Relaxed structures: Ni(111) on SrO-ended SrTiO3(001) (cubic perovskite structure)

The metal film is strained to fit the substrate, and the learned potential PET-MAD placed it. DFT then relaxed the substrate's upper half and the film's two nearest planes, with the rest of the film rigid.

The substrate's slab alone (45 O, 15 Sr and 15 Ti atoms), relaxed in r2SCAN+rVV10:
75
Lattice="3.8971 7.7941 0 -7.7941 3.8971 0 0 0 29.2463" pbc="T T F"
O -0.046 1.911 5.501
O -5.888 3.857 5.5
O -1.991 3.857 5.5
O 1.906 3.857 5.5
O -3.943 5.808 5.501
O -0.046 5.808 5.501
O -1.991 7.754 5.5
O 1.906 7.754 5.5
O -3.943 9.705 5.501
O -0.046 9.705 5.501
Ti -1.901 1.997 5.595
Ti -5.798 5.894 5.595
Ti -1.901 5.894 5.595
Ti 1.996 5.894 5.595
Ti -1.901 9.791 5.595
Sr -7.781 3.912 7.338
Sr -3.884 3.912 7.338
Sr 0.014 3.912 7.338
Sr -3.884 7.809 7.338
Sr 0.014 7.809 7.338
O -1.96 1.939 7.431
O -5.857 5.836 7.431
O -1.96 5.836 7.431
O 1.937 5.836 7.431
O -1.96 9.733 7.431
O -3.897 1.949 9.405
Ti -1.949 1.949 9.405
O 0 1.949 9.405
O -5.846 3.897 9.405
O -1.949 3.897 9.405
O 1.949 3.897 9.405
Ti -5.846 5.846 9.405
O -3.897 5.846 9.405
Ti -1.949 5.846 9.405
O 0 5.846 9.405
Ti 1.949 5.846 9.405
O -1.949 7.794 9.405
O 1.949 7.794 9.405
O -3.897 9.743 9.405
Ti -1.949 9.743 9.405
O -1.95 1.948 11.322
Sr -3.898 3.896 11.27
Sr -0.001 3.896 11.27
O -5.847 5.845 11.322
O -1.95 5.845 11.322
O 1.948 5.845 11.322
Sr -3.898 7.793 11.27
Sr -0.001 7.793 11.27
Sr 3.896 7.793 11.27
O -1.949 9.742 11.322
O -3.898 1.948 13.283
Ti -1.949 1.948 13.334
O -0.001 1.948 13.283
O -5.846 3.897 13.283
O -1.949 3.897 13.283
O 1.948 3.897 13.283
Ti -5.846 5.845 13.334
O -3.898 5.845 13.283
Ti -1.949 5.845 13.334
O -0.001 5.845 13.283
Ti 1.948 5.845 13.334
O -1.949 7.794 13.283
O 1.948 7.794 13.283
O -3.898 9.742 13.283
Ti -1.949 9.742 13.334
Sr -3.898 3.896 15.027
Sr -0.001 3.896 15.027
Sr -3.898 7.793 15.027
Sr -0.001 7.793 15.027
Sr 3.896 7.793 15.027
O -1.949 1.948 15.232
O -5.846 5.846 15.232
O -1.949 5.846 15.232
O 1.948 5.846 15.232
O -1.949 9.743 15.232

The strained film alone (60 Ni atoms), relaxed in r2SCAN+rVV10:
60
Lattice="3.8971 7.7941 0 -7.7941 3.8971 0 0 0 29.2463" pbc="T T F"
Ni -0.971 0.958 17.477
Ni -2.79 2.517 17.477
Ni -0.452 3.297 17.477
Ni -4.608 4.076 17.477
Ni 1.887 4.076 17.477
Ni -2.27 4.855 17.477
Ni -6.427 5.635 17.477
Ni 0.068 5.635 17.477
Ni -4.089 6.414 17.477
Ni 2.406 6.414 17.477
Ni -1.751 7.194 17.477
Ni 0.588 7.973 17.477
Ni -3.569 8.752 17.477
Ni -1.231 9.532 17.477
Ni -3.05 11.091 17.477
Ni -2.349 1.194 19.477
Ni -0.011 1.974 19.477
Ni -4.168 2.753 19.477
Ni -1.829 3.532 19.477
Ni -5.986 4.312 19.477
Ni 0.509 4.312 19.477
Ni -3.648 5.091 19.477
Ni -1.31 5.871 19.477
Ni -5.467 6.65 19.477
Ni 1.029 6.65 19.477
Ni -3.128 7.429 19.477
Ni 3.367 7.429 19.477
Ni -0.79 8.209 19.477
Ni -4.947 8.988 19.477
Ni -2.609 9.768 19.477
Ni -1.388 2.205 21.488
Ni -5.544 2.984 21.488
Ni 0.951 2.984 21.488
Ni -3.206 3.764 21.488
Ni -7.363 4.543 21.488
Ni -0.868 4.543 21.488
Ni -5.025 5.323 21.488
Ni 1.47 5.323 21.488
Ni -2.687 6.102 21.488
Ni -0.348 6.881 21.488
Ni -4.505 7.661 21.488
Ni 1.99 7.661 21.488
Ni -2.167 8.44 21.488
Ni 0.171 9.22 21.488
Ni -3.986 9.999 21.488
Ni -0.955 0.906 23.489
Ni -2.773 2.465 23.489
Ni -0.435 3.244 23.489
Ni -4.592 4.024 23.489
Ni 1.903 4.024 23.489
Ni -2.254 4.803 23.489
Ni -6.41 5.582 23.489
Ni 0.085 5.583 23.489
Ni -4.072 6.362 23.489
Ni 2.423 6.362 23.489
Ni -1.734 7.141 23.489
Ni 0.604 7.921 23.489
Ni -3.553 8.7 23.489
Ni -1.214 9.48 23.489
Ni -3.033 11.038 23.489
